Relaxed structures from a DFT study of these cases:
- an O vacancy with added H near the interface of amorphous Al2O3 on amorphous SiO2
- an O vacancy near the interface of amorphous Al2O3 on amorphous SiO2

They can include metastable forms and reference structures, such as a clean host or a free molecule. Learned potentials proposed many of the starting structures, and made any amorphous part.

A periodic cell (Al52HO147Si35, charge +2, net moment 1 μB), relaxed in HSE06:
235
Lattice="11 0 0 0 11 0 0 0 24.3453" pbc="T T T"
Al 2.391 8.387 0.044
Al 5.385 1.018 0.115
Al 2.525 2.913 0.146
O 2.902 6.343 0.22
Si 7.125 7.416 0.248
O 1.068 1.965 0.371
Si 8.909 5.16 0.416
O 4.185 8.732 0.358
O 4.107 2.177 0.512
Al 6.021 4.827 0.593
O 2.334 10.282 0.594
Al 0.84 0.228 0.73
Al 10.542 2.82 0.841
O 9.499 1.526 1.188
O 7.668 4.354 1.161
O 6.083 6.547 1.203
Al 9.852 7.766 1.198
O 8.095 8.308 1.241
O 9.565 6.045 1.648
Al 3.808 10.059 1.566
O 5.138 0.208 1.728
O 1.882 7.983 1.705
O 2.668 3.703 1.784
Al 2.417 6.313 1.947
O 5.462 4.123 2.099
Al 4.203 2.95 2.177
O 10.946 3.556 2.404
Al 8.519 1.255 2.538
O 0.611 10.878 2.491
O 10.523 8.539 2.564
Al 7.424 9.093 2.806
Al 1.26 9.212 2.827
O 7.499 10.835 2.765
Al 5.471 6.768 2.933
Al 7.149 4.098 2.991
Al 10.351 5.156 2.981
O 1.233 5.536 2.994
O 5.838 8.446 3.007
O 7.107 2.265 3.098
Al 5.945 0.859 3.236
Al 1.546 3.686 3.199
O 3.727 6.425 3.205
O 3.067 9.905 3.152
O 4.432 1.996 3.64
O 8.775 4.378 3.7
Al 0.323 0.889 3.896
O 1.671 1.998 3.904
O 9.597 1.342 3.955
O 6.378 5.6 3.99
O 8.406 8.398 4.072
O 10.163 6.284 4.313
Al 10.204 8.013 4.286
O 2.792 4.058 4.471
O 0.968 8.587 4.481
Al 3.871 10.317 4.639
O 5.557 10.848 4.672
Al 3.07 5.745 4.762
Al 3.166 2.329 4.979
Al 9.125 5.212 5.312
Al 9.401 2.377 5.364
O 10.887 3.281 5.396
O 0.245 10.909 5.445
O 3.009 0.543 5.609
O 3.572 8.83 5.577
Al 6.222 5.941 5.793
Al 7.888 8.239 5.762
O 4.38 5.73 5.926
Al 1.89 8.36 5.902
O 8.412 3.668 6.079
O 8.043 6.415 6.088
O 1.997 6.617 6.061
O 6.12 7.73 6.144
O 7.971 10.048 6.098
Al 6.505 0.047 6.203
O 9.836 8.358 6.169
Al 9.691 10.435 6.399
Al 1.594 0.144 6.557
O 6.55 1.681 6.609
O 9.475 1.242 6.716
O 3.492 2.963 6.75
O 10.324 5.48 6.698
Al 4.748 8.554 6.83
Al 10.922 3.9 6.989
Al 7.135 3.166 7.135
O 6.101 4.588 7.057
Al 4.33 4.516 7.305
O 1.704 9.502 7.323
O 5.615 10.005 7.251
Al 9.735 6.91 7.513
O 1.243 1.427 7.701
O 1.463 4.237 7.708
Al 1.749 5.952 7.685
Al 2.393 2.786 8.193
O 10.105 10.477 8.155
Al 10.476 1.286 8.292
O 10.148 3.081 8.376
O 0.43 6.935 8.435
O 3.335 5.796 8.475
O 8.766 8.097 8.525
O 4.024 8.704 8.483
O 8.744 5.683 8.784
O 7.439 3.267 8.939
O 4.358 3.675 9.039
Al 2.466 9.365 8.959
Al 5.71 9.585 8.979
Al 8.924 9.703 9.189
Al 9.028 4.034 9.315
O 7.316 10.364 9.328
Al 7.761 6.983 9.425
O 6.237 7.894 9.65
O 5.057 0.1 9.691
Al 5.958 3.634 9.814
O 1.889 2.749 9.929
O 2.417 10.836 9.924
Al 3.933 5.242 10.099
O 10.82 1.015 10.165
Al 0.563 6.977 10.178
O 1.917 8.14 10.259
O 5.739 5.274 10.422
Al 6.663 0.606 10.507
Al 1.557 1.199 10.772
O 9.523 9.839 10.8
O 9.797 4.074 10.906
O 8.281 1.189 10.95
O 5.928 2.384 11.069
O 4.02 6.782 11.097
Al 4.018 10.831 11.066
Si 9.645 0.377 11.189
O 7.816 6.731 11.169
Al 5.894 6.98 11.241
Al 1.357 3.872 11.274
O 10.347 7.323 11.285
Si 2.982 7.943 11.548
O 3.125 4.28 11.63
O 3.761 9.272 11.734
O 5.768 10.94 11.937
O 3.016 0.94 12.029
O 0.879 2.387 12.2
O 7.512 3.998 12.241
Si 9.053 7.077 12.185
Si 9.081 4.189 12.356
Si 6.373 2.93 12.573
O 0.876 5.109 12.643
O 10.199 0.565 12.697
H 10.917 5.364 12.801
O 2.1 7.441 12.794
O 6.014 7.749 12.801
O 9.395 5.663 12.969
O 5.219 3.876 13.189
Si 3.631 4.024 13.216
O 8.57 8.171 13.24
Si 10.736 1.948 13.333
O 9.672 3.139 13.387
Si 6.044 0.238 13.503
O 6.785 1.703 13.525
Si 3.177 1.083 13.67
Si 1.748 6.14 13.672
Si 7.052 8.399 13.845
O 3.045 2.688 13.903
O 3.072 5.3 14.044
O 6.869 10.015 14.095
O 4.591 0.495 14.158
O 2.056 0.211 14.401
O 0.685 6.486 14.777
O 0.115 1.738 14.864
O 6.978 7.73 15.292
Si 1.045 0.638 15.608
O 0.233 10.4 16.176
Si 10.988 6.558 16.254
O 9.807 5.467 16.409
O 10.364 8.026 16.456
O 1.887 1.347 16.75
Si 6.852 7.84 16.901
O 1.177 6.268 17.273
O 5.399 7.262 17.281
O 7.086 9.415 17.326
Si 10.688 9.368 17.301
O 8.144 1.182 17.583
O 7.814 6.726 17.557
O 1.705 3.738 17.656
Si 8.848 5.511 17.741
O 8.207 4.007 17.901
O 3.188 8.266 17.918
Si 1.89 2.212 18.102
O 9.434 9.985 18.07
Si 7.953 10.598 18.093
Si 1.873 5.216 18.271
O 3.432 5.649 18.293
Si 4.214 7.077 18.327
O 0.729 9.01 18.455
Si 8.011 2.523 18.564
O 3.313 2.007 18.835
O 9.777 6.041 18.959
Si 2.229 8.989 18.989
O 0.759 1.656 19.137
O 6.526 2.307 19.203
O 2.699 10.497 19.179
O 7.282 10.795 19.559
O 1.114 5.216 19.702
O 9.06 2.439 19.815
Si 3.344 0.776 19.893
O 4.714 7.25 19.868
Si 6.338 0.988 20.148
O 4.843 0.432 20.239
Si 10.671 5.72 20.275
O 2.349 8.136 20.358
Si 0.794 1.379 20.756
O 2.369 1.173 21.143
O 9.703 4.699 21.06
Si 3.666 7.528 21.079
Si 9.607 3.123 21.192
O 10.914 0.136 21.259
O 0.001 6.817 21.373
O 0.128 2.644 21.488
O 6.639 1.401 21.65
O 3.379 6.207 21.945
O 4.305 8.642 22.055
O 9.939 8.96 22.09
O 8.656 2.769 22.442
Si 10.083 10.499 22.508
Si 0.015 7.857 22.592
O 8.627 0.159 22.715
Si 7.738 1.494 22.809
O 1.52 8.331 22.931
O 2.508 4.076 23.266
Si 3.447 5.369 23.317
Si 5.056 9.163 23.347
O 5.13 10.733 23.374
O 6.459 8.366 23.52
O 4.975 4.916 23.622
O 7.987 6.218 23.892
O 10.818 10.527 23.927
O 10.468 7.345 24.026
O 6.92 1.728 24.184
O 10.013 4.18 24.231

A periodic cell (Al52HO147Si35, charge +2, net moment 1 μB), relaxed in HSE06:
235
Lattice="11 0 0 0 11 0 0 0 24.3453" pbc="T T T"
Al 5.345 1.012 0.123
Al 2.379 8.345 0.065
Al 2.498 2.918 0.182
O 2.881 6.326 0.257
Si 7.105 7.41 0.263
O 1.054 1.949 0.379
Si 8.888 5.146 0.443
O 4.173 8.699 0.365
O 4.082 2.185 0.54
Al 6.003 4.828 0.614
O 2.333 10.255 0.589
Al 0.849 0.205 0.712
Al 10.527 2.81 0.834
O 9.46 1.53 1.151
O 7.647 4.344 1.201
O 6.057 6.548 1.218
Al 9.838 7.728 1.24
O 8.084 8.291 1.257
Al 3.796 10.03 1.572
O 5.109 0.198 1.737
O 9.525 6.007 1.701
O 1.873 7.97 1.734
O 2.629 3.709 1.824
Al 2.393 6.296 1.991
O 5.434 4.135 2.123
Al 4.172 2.967 2.199
O 10.932 3.54 2.401
Al 8.49 1.256 2.503
O 0.614 10.874 2.477
O 10.517 8.533 2.584
Al 7.4 9.1 2.801
Al 1.248 9.201 2.85
O 7.474 10.841 2.751
Al 5.442 6.77 2.949
Al 7.116 4.095 3.018
Al 10.335 5.117 3.029
O 1.189 5.539 3.035
O 5.814 8.451 3.006
O 7.083 2.261 3.103
Al 5.921 0.859 3.233
O 3.048 9.903 3.161
Al 1.51 3.705 3.265
O 3.698 6.431 3.252
O 4.415 2.004 3.65
O 8.764 4.237 3.803
Al 0.314 0.905 3.852
O 9.598 1.385 3.903
O 1.643 2.024 3.968
O 6.394 5.613 3.986
O 8.402 8.465 4.075
O 10.073 6.304 4.287
Al 10.185 8.032 4.315
O 2.793 4.088 4.5
O 0.956 8.577 4.513
Al 3.853 10.328 4.642
O 5.538 10.864 4.68
Al 3.047 5.776 4.844
Al 3.18 2.361 5.001
Al 9.365 2.65 5.131
O 10.863 3.581 5.245
Al 9.142 5.285 5.387
O 0.238 10.923 5.389
O 3.018 0.566 5.613
O 3.544 8.86 5.599
Al 6.234 5.984 5.796
Al 7.902 8.292 5.76
O 4.394 5.808 5.949
Al 1.865 8.377 5.954
O 8.02 6.466 6.09
O 6.129 7.795 6.115
O 7.965 10.137 6.085
Al 6.467 0.098 6.21
O 8.46 3.787 6.188
O 1.98 6.654 6.187
O 9.788 8.343 6.187
Al 9.63 10.721 6.254
Al 1.578 0.174 6.516
O 9.555 1.489 6.537
O 6.584 1.726 6.618
O 3.533 3.01 6.747
O 10.371 5.599 6.747
Al 4.749 8.574 6.819
Al 10.926 3.988 6.931
O 6.113 4.629 7.036
Al 7.151 3.219 7.166
Al 4.352 4.585 7.346
O 1.692 9.571 7.35
O 5.617 10.03 7.271
Al 9.75 6.992 7.549
O 1.226 1.516 7.579
O 1.464 4.298 7.676
Al 1.69 6.035 7.872
O 10.009 10.676 8.011
Al 2.387 2.832 8.115
Al 10.493 1.438 8.183
O 10.178 3.188 8.364
O 3.359 5.818 8.483
O 4.033 8.707 8.481
O 0.353 7.159 8.564
O 8.847 8.14 8.649
O 8.691 5.75 8.739
O 7.462 3.299 8.968
O 4.459 3.72 9.045
Al 2.525 9.437 8.955
Al 5.697 9.566 8.996
Al 8.92 9.814 9.028
Al 9.031 4.13 9.3
O 7.324 10.299 9.356
Al 7.755 7.017 9.47
O 5.121 0.084 9.745
O 6.215 7.884 9.668
O 2.054 2.701 9.842
Al 6.001 3.643 9.897
O 2.516 10.891 9.911
O 10.953 1.038 10.039
Al 3.906 5.217 10.12
Al 0.057 8.042 10.125
O 1.815 8.345 10.307
O 5.724 5.271 10.536
O 10.056 9.657 10.459
Al 6.727 0.54 10.575
Al 1.683 1.244 10.747
O 8.469 0.798 10.939
O 9.673 4.151 10.908
Si 9.946 0.234 11.062
O 6.089 2.328 11.115
Al 1.528 3.925 11.113
O 3.934 6.792 11.072
Al 4.075 10.815 11.112
O 7.823 6.753 11.197
Al 5.843 6.968 11.269
O 10.391 7.18 11.443
Si 2.914 7.964 11.546
O 3.265 4.147 11.66
O 3.789 9.244 11.718
H 0.267 5.849 11.949
O 5.822 10.887 11.994
O 3.074 0.916 12.075
O 0.97 2.446 12.086
Si 9.018 6.99 12.291
O 7.516 3.979 12.384
Si 9.098 4.186 12.409
O 0.925 5.234 12.373
O 10.545 0.425 12.541
Si 6.421 2.877 12.668
O 2.094 7.497 12.848
O 5.995 7.717 12.835
O 9.281 5.626 13.112
Si 10.868 1.902 13.205
O 8.555 8.185 13.249
O 9.705 2.986 13.264
O 5.218 3.726 13.318
Si 3.632 3.936 13.263
Si 6.09 0.194 13.563
O 6.884 1.623 13.566
Si 1.7 6.119 13.597
Si 3.214 1.034 13.724
Si 7.036 8.352 13.885
O 3.007 2.624 13.976
O 2.989 5.23 13.999
O 4.646 0.495 14.207
O 6.867 9.957 14.179
O 2.132 0.104 14.445
O 0.191 1.664 14.744
O 0.638 6.384 14.728
O 6.979 7.65 15.315
Si 1.055 0.573 15.578
O 0.195 10.361 16.136
Si 10.973 6.49 16.215
O 9.785 5.415 16.419
O 10.367 7.97 16.417
O 1.835 1.304 16.748
Si 6.84 7.781 16.922
O 1.165 6.21 17.238
O 5.388 7.2 17.299
Si 10.673 9.315 17.263
O 7.059 9.361 17.337
O 8.134 1.131 17.589
O 7.805 6.681 17.591
O 1.648 3.686 17.673
Si 8.841 5.464 17.756
O 8.201 3.959 17.916
O 3.165 8.193 17.916
O 9.415 9.921 18.04
Si 1.846 2.159 18.104
Si 7.939 10.544 18.091
Si 1.85 5.172 18.259
O 3.415 5.582 18.282
Si 4.192 7.011 18.332
O 0.718 8.975 18.422
Si 8.002 2.473 18.57
O 3.274 1.966 18.834
O 9.769 5.995 18.975
Si 2.213 8.944 18.972
O 0.723 1.586 19.14
O 2.704 10.449 19.133
O 6.515 2.258 19.205
O 7.272 10.745 19.562
O 1.115 5.208 19.704
O 9.046 2.384 19.825
Si 3.325 0.723 19.876
O 4.675 7.192 19.878
Si 6.325 0.94 20.148
O 4.826 0.394 20.231
Si 10.668 5.68 20.288
O 2.324 8.124 20.365
Si 0.765 1.298 20.754
O 2.34 1.082 21.132
O 9.719 4.639 21.068
Si 3.638 7.506 21.087
O 10.873 0.059 21.249
Si 9.6 3.065 21.2
O 10.978 6.772 21.401
O 0.113 2.563 21.502
O 6.624 1.351 21.653
O 3.345 6.201 21.977
O 4.295 8.62 22.054
O 9.897 8.901 22.146
O 8.642 2.725 22.449
Si 10.052 10.45 22.521
Si 10.987 7.802 22.629
O 8.599 0.114 22.736
Si 7.716 1.455 22.818
O 1.488 8.289 22.963
O 2.48 4.071 23.294
Si 3.422 5.36 23.344
Si 5.033 9.147 23.352
O 5.084 10.719 23.39
O 6.447 8.366 23.535
O 4.951 4.906 23.645
O 7.956 6.196 23.918
O 10.809 10.511 23.927
O 10.448 7.281 24.069
O 6.888 1.704 24.186
O 9.986 4.174 24.236

A periodic cell (Al52HO147Si35, charge +1), relaxed in HSE06:
235
Lattice="11 0 0 0 11 0 0 0 24.3453" pbc="T T T"
Al 5.367 1.02 0.125
Al 2.377 8.402 0.056
Al 2.507 2.917 0.159
O 2.888 6.346 0.231
Si 7.111 7.42 0.263
O 1.05 1.967 0.381
Si 8.888 5.16 0.424
O 4.173 8.731 0.369
O 4.088 2.177 0.52
Al 5.999 4.829 0.604
O 2.336 10.293 0.605
Al 0.838 0.23 0.75
Al 10.522 2.819 0.856
O 9.473 1.528 1.199
O 7.646 4.357 1.164
O 6.064 6.55 1.209
Al 9.838 7.768 1.215
O 8.081 8.311 1.254
O 9.548 6.046 1.65
Al 3.804 10.056 1.588
O 5.128 0.214 1.739
O 1.87 7.995 1.714
O 2.649 3.702 1.793
Al 2.397 6.323 1.959
O 5.441 4.118 2.103
Al 4.182 2.948 2.191
O 10.926 3.553 2.415
O 0.602 10.881 2.507
Al 8.506 1.262 2.56
O 10.51 8.541 2.58
Al 7.409 9.098 2.826
O 7.486 10.84 2.78
Al 5.449 6.777 2.943
Al 1.247 9.213 2.851
Al 7.129 4.106 3.004
Al 10.329 5.157 2.987
O 1.204 5.537 2.978
O 5.814 8.457 2.993
O 7.09 2.271 3.104
Al 1.527 3.692 3.209
O 3.704 6.433 3.219
O 3.055 9.91 3.169
Al 5.929 0.866 3.255
O 4.415 2 3.654
O 8.755 4.393 3.696
Al 0.315 0.893 3.916
O 1.661 2.004 3.908
O 9.588 1.349 3.969
O 6.353 5.603 3.982
O 8.388 8.394 4.083
O 10.153 6.282 4.318
Al 10.19 8.011 4.308
O 2.773 4.069 4.474
O 0.96 8.578 4.495
Al 3.857 10.322 4.663
O 5.543 10.852 4.684
Al 3.064 5.75 4.792
Al 3.147 2.34 5.002
Al 9.11 5.212 5.324
Al 9.401 2.367 5.395
O 10.884 3.276 5.416
O 0.236 10.908 5.454
O 2.989 0.548 5.62
O 3.558 8.828 5.584
Al 6.212 5.941 5.797
Al 7.882 8.231 5.784
O 4.377 5.729 5.935
Al 1.877 8.358 5.926
O 8.402 3.662 6.072
O 8.013 6.405 6.067
O 1.991 6.615 6.086
O 6.104 7.736 6.138
O 7.961 10.046 6.102
Al 6.499 0.048 6.221
O 9.827 8.356 6.174
Al 9.681 10.428 6.42
Al 1.578 0.145 6.58
O 6.555 1.684 6.614
O 9.467 1.233 6.735
O 10.301 5.483 6.701
O 3.474 2.969 6.758
Al 4.735 8.551 6.841
Al 10.91 3.908 7.011
O 6.102 4.582 7.042
Al 7.141 3.169 7.156
Al 4.337 4.512 7.331
O 1.689 9.504 7.333
O 5.596 10.008 7.255
Al 9.755 6.902 7.567
O 1.23 1.432 7.711
O 1.453 4.243 7.72
Al 1.759 5.955 7.727
Al 2.38 2.793 8.219
O 10.099 10.47 8.167
Al 10.466 1.287 8.323
O 10.13 3.084 8.387
O 3.357 5.776 8.479
O 0.422 6.934 8.452
O 8.739 8.103 8.509
O 4.003 8.699 8.477
O 8.746 5.691 8.794
O 7.448 3.283 8.948
O 4.389 3.661 9.033
Al 2.448 9.352 8.979
Al 5.702 9.576 8.986
Al 8.914 9.698 9.204
O 7.304 10.364 9.32
Al 9.037 4.045 9.369
Al 7.751 6.987 9.436
O 6.216 7.896 9.633
O 5.04 0.066 9.72
Al 5.974 3.634 9.842
O 1.889 2.744 9.945
O 2.406 10.819 9.943
Al 3.947 5.225 10.122
O 10.816 1.009 10.171
Al 0.569 6.936 10.221
O 1.913 8.121 10.238
H 1.342 5.437 10.274
O 5.754 5.283 10.42
Al 6.65 0.6 10.519
Al 1.563 1.193 10.791
O 9.516 9.841 10.808
O 8.275 1.184 10.914
O 9.859 4.135 10.917
O 5.939 2.376 11.084
O 4.022 6.786 11.095
Al 4.013 10.787 11.106
Si 9.633 0.38 11.195
O 7.786 6.776 11.172
O 10.297 7.301 11.248
Al 1.393 3.858 11.345
Al 5.89 6.993 11.25
O 3.226 4.233 11.59
Si 2.94 7.906 11.561
O 3.693 9.248 11.8
O 3.052 0.94 12.036
O 5.777 10.915 11.957
O 0.905 2.297 12.205
O 7.62 3.946 12.178
Si 9.035 7.089 12.205
Si 9.192 4.275 12.399
Si 6.442 2.954 12.57
O 0.885 4.915 12.633
O 10.143 0.576 12.714
O 1.968 7.325 12.686
O 6 7.785 12.804
O 9.246 5.735 13.057
O 5.29 3.907 13.194
Si 3.688 4.064 13.198
O 8.561 8.251 13.206
Si 10.738 1.947 13.336
O 9.718 3.165 13.411
Si 6.063 0.258 13.515
O 6.822 1.708 13.52
Si 1.629 5.98 13.561
Si 3.211 1.119 13.669
Si 7.055 8.428 13.836
O 3.102 2.719 13.89
O 3.082 5.332 13.99
O 6.865 10.035 14.137
O 4.617 0.527 14.177
O 2.1 0.241 14.416
O 0.691 6.433 14.761
O 0.104 1.702 14.871
O 6.988 7.733 15.28
Si 1.061 0.63 15.603
Si 10.996 6.53 16.207
O 0.285 10.361 16.162
O 9.813 5.445 16.426
O 10.361 8 16.434
O 1.861 1.344 16.777
Si 6.857 7.841 16.882
O 1.162 6.278 17.276
O 5.403 7.275 17.286
Si 10.699 9.339 17.27
O 7.091 9.415 17.319
O 8.151 1.186 17.584
O 7.811 6.726 17.552
O 1.711 3.748 17.672
Si 8.85 5.515 17.741
O 8.201 4.012 17.92
O 3.201 8.298 17.937
O 9.449 9.987 18.029
Si 1.884 2.222 18.112
Si 7.966 10.594 18.073
Si 1.866 5.236 18.266
O 3.424 5.673 18.3
Si 4.216 7.095 18.328
O 0.717 8.984 18.453
Si 8.013 2.523 18.565
O 3.312 2.004 18.838
O 9.757 6.051 18.977
Si 2.211 8.99 18.999
O 0.76 1.689 19.171
O 6.529 2.296 19.208
O 2.648 10.505 19.221
O 7.296 10.783 19.546
O 1.111 5.234 19.705
O 9.06 2.437 19.821
Si 3.339 0.779 19.899
O 4.712 7.255 19.877
Si 6.34 0.965 20.134
O 4.842 0.409 20.211
Si 10.668 5.731 20.277
O 2.339 8.13 20.365
Si 0.804 1.389 20.78
O 9.717 4.699 21.069
Si 3.659 7.526 21.083
O 2.385 1.204 21.162
Si 9.594 3.126 21.2
O 10.953 0.122 21.277
O 10.987 6.826 21.385
O 0.101 2.624 21.534
O 6.627 1.36 21.645
O 3.367 6.208 21.953
O 4.294 8.639 22.065
O 9.927 8.971 22.107
O 8.605 2.801 22.429
Si 10.095 10.509 22.52
Si 0.003 7.864 22.604
O 8.651 0.196 22.716
Si 7.721 1.502 22.803
O 1.508 8.339 22.942
O 2.49 4.081 23.277
Si 3.429 5.374 23.328
Si 5.041 9.163 23.358
O 5.111 10.733 23.384
O 6.448 8.372 23.533
O 4.958 4.918 23.628
O 7.974 6.225 23.899
O 10.818 10.527 23.947
O 10.457 7.356 24.04
O 6.899 1.731 24.174
O 9.991 4.174 24.239

A periodic cell (Al52HO147Si35, charge +1), relaxed in HSE06:
235
Lattice="11 0 0 0 11 0 0 0 24.3453" pbc="T T T"
Al 5.357 0.993 0.122
Al 2.361 8.364 0.065
Al 2.487 2.887 0.173
O 2.867 6.312 0.244
Si 7.098 7.391 0.279
O 1.032 1.932 0.391
Si 8.873 5.128 0.44
O 4.158 8.699 0.364
O 4.07 2.143 0.524
Al 5.978 4.8 0.609
O 2.324 10.257 0.615
Al 0.828 0.195 0.761
Al 10.505 2.786 0.869
O 9.452 1.496 1.206
O 7.626 4.333 1.179
O 6.04 6.522 1.214
Al 9.831 7.732 1.232
O 8.07 8.274 1.277
Al 3.796 10.022 1.593
O 5.122 0.182 1.738
O 9.546 6.008 1.662
O 1.85 7.956 1.722
O 2.622 3.655 1.815
Al 2.376 6.283 1.977
O 5.419 4.079 2.101
Al 4.161 2.91 2.199
O 10.908 3.522 2.424
O 0.598 10.839 2.519
Al 8.493 1.235 2.575
O 10.5 8.506 2.601
O 7.475 10.811 2.794
Al 5.421 6.75 2.948
Al 7.402 9.067 2.85
Al 1.239 9.169 2.868
Al 7.105 4.082 3.017
Al 10.309 5.118 3.016
O 1.192 5.499 3.01
O 5.806 8.426 3.008
O 7.074 2.242 3.117
Al 1.5 3.652 3.244
O 3.679 6.403 3.235
O 3.054 9.862 3.177
Al 5.917 0.83 3.264
O 4.397 1.954 3.657
O 8.73 4.362 3.722
Al 0.303 0.835 3.934
O 1.631 1.964 3.949
O 9.589 1.33 3.975
O 6.317 5.572 3.975
O 8.388 8.395 4.119
O 10.139 6.263 4.33
Al 10.181 7.989 4.34
O 2.765 4.024 4.493
O 0.96 8.539 4.516
Al 3.848 10.271 4.678
O 5.531 10.816 4.697
Al 3.033 5.712 4.813
Al 3.144 2.292 5.011
Al 9.398 2.392 5.369
O 10.849 3.366 5.363
Al 9.103 5.214 5.353
O 0.22 10.853 5.471
O 2.973 0.496 5.633
O 3.544 8.8 5.627
Al 6.19 5.929 5.791
Al 7.873 8.204 5.82
O 4.358 5.698 5.942
O 7.964 6.383 6.023
Al 1.863 8.316 5.958
O 8.421 3.662 6.113
O 1.973 6.582 6.132
O 7.952 10.028 6.134
Al 6.486 0.023 6.233
O 6.081 7.723 6.185
O 9.824 8.333 6.223
Al 9.663 10.425 6.45
Al 1.568 0.074 6.598
O 6.57 1.664 6.597
O 9.49 1.254 6.714
O 10.286 5.526 6.746
O 3.515 2.912 6.761
Al 4.718 8.542 6.898
Al 10.907 3.945 6.981
O 6.102 4.56 7.023
Al 7.135 3.152 7.15
Al 4.347 4.484 7.335
O 5.589 10.002 7.293
O 1.651 9.441 7.38
O 1.49 4.213 7.626
O 1.209 1.402 7.675
Al 9.822 6.936 7.679
Al 1.76 5.93 7.79
Al 2.356 2.74 8.141
O 10.067 10.507 8.201
Al 10.459 1.315 8.304
O 10.162 3.121 8.383
O 3.374 5.771 8.501
O 3.975 8.71 8.525
O 0.448 6.872 8.596
O 8.752 8.134 8.565
O 8.711 5.718 8.79
O 7.468 3.268 8.939
O 4.465 3.687 9.035
Al 5.684 9.613 9.031
Al 2.391 9.261 9.057
Al 9.033 4.076 9.334
Al 8.925 9.72 9.281
Al 7.724 7.012 9.44
O 7.301 10.369 9.399
O 6.189 7.916 9.644
O 5.054 0.178 9.69
Al 6.024 3.658 9.85
O 1.967 2.698 9.872
H 1.264 5.116 9.888
O 2.363 10.788 9.945
Al 4.014 5.222 10.109
O 10.82 1.096 10.169
O 5.815 5.309 10.42
Al 0.609 6.695 10.443
O 1.921 7.988 10.367
Al 6.658 0.658 10.536
Al 1.56 1.219 10.764
O 8.273 1.273 10.941
O 9.755 4.205 10.921
O 9.533 9.947 10.875
Al 4.001 10.854 11.037
O 5.958 2.446 11.129
Al 1.453 3.968 11.14
Si 9.644 0.493 11.212
O 4.041 6.718 11.185
O 7.772 6.828 11.182
O 10.254 7.419 11.176
Al 5.898 7.018 11.274
O 3.241 4.191 11.549
Si 3.041 7.931 11.608
O 3.883 9.239 11.566
O 2.975 0.899 12.038
O 1.05 5.577 12.047
O 5.763 10.99 11.955
O 0.935 2.547 12.164
Si 9.036 7.188 12.174
O 7.579 4.018 12.351
Si 9.14 4.373 12.416
Si 6.399 3 12.636
O 10.216 0.758 12.699
O 5.994 7.808 12.83
O 9.286 5.84 13.03
O 2.262 7.635 12.984
O 5.225 3.944 13.237
Si 3.624 4.017 13.168
O 8.554 8.33 13.193
Si 10.809 2.126 13.321
O 9.82 3.363 13.444
Si 6.033 0.279 13.522
Si 1.658 6.202 13.457
O 6.756 1.746 13.584
Si 3.172 1.068 13.672
Si 7.054 8.465 13.842
O 3.087 2.667 13.883
O 2.886 5.236 13.917
O 6.85 10.067 14.144
O 4.57 0.468 14.175
O 2.052 0.203 14.413
O 0.575 6.387 14.602
O 0.191 1.831 14.845
O 7.008 7.753 15.279
Si 1.026 0.662 15.588
Si 10.971 6.52 16.104
O 0.166 10.436 16.123
O 9.778 5.46 16.374
O 10.396 8.011 16.35
O 1.852 1.303 16.786
Si 6.848 7.844 16.878
O 1.177 6.229 17.118
Si 10.684 9.344 17.219
O 5.396 7.269 17.272
O 7.062 9.418 17.32
O 7.801 6.726 17.545
O 8.167 1.169 17.575
O 1.681 3.721 17.65
Si 8.845 5.517 17.713
O 8.216 4.004 17.901
O 3.198 8.287 17.926
O 9.426 9.927 18.021
Si 1.871 2.203 18.11
Si 7.963 10.58 18.068
Si 1.853 5.231 18.18
O 3.413 5.655 18.217
Si 4.204 7.074 18.305
O 0.732 8.995 18.378
Si 8.023 2.513 18.549
O 3.303 2.002 18.831
O 9.762 6.062 18.936
Si 2.207 8.989 18.98
O 0.754 1.673 19.176
O 6.537 2.288 19.187
O 2.645 10.501 19.214
O 7.303 10.778 19.543
O 1.117 5.295 19.627
O 9.066 2.42 19.805
Si 3.338 0.775 19.89
O 4.672 7.2 19.865
Si 6.341 0.961 20.119
O 4.844 0.403 20.185
Si 10.673 5.743 20.238
O 2.322 8.131 20.351
Si 0.804 1.369 20.785
O 9.743 4.684 21.015
Si 3.63 7.5 21.077
O 2.389 1.196 21.158
Si 9.594 3.117 21.182
O 10.97 0.093 21.284
O 10.974 6.818 21.372
O 0.09 2.599 21.539
O 6.618 1.352 21.632
O 3.329 6.189 21.959
O 4.296 8.601 22.054
O 9.913 8.957 22.112
O 8.583 2.814 22.401
Si 10.092 10.496 22.524
Si 10.986 7.845 22.607
O 8.66 0.211 22.701
Si 7.713 1.507 22.788
O 1.495 8.309 22.947
O 2.474 4.051 23.289
Si 3.409 5.348 23.333
Si 5.03 9.131 23.356
O 5.101 10.702 23.382
O 6.44 8.348 23.547
O 4.941 4.9 23.627
O 7.963 6.197 23.916
O 10.439 7.337 24.045
O 10.804 10.502 23.955
O 6.881 1.721 24.156
O 9.967 4.137 24.247
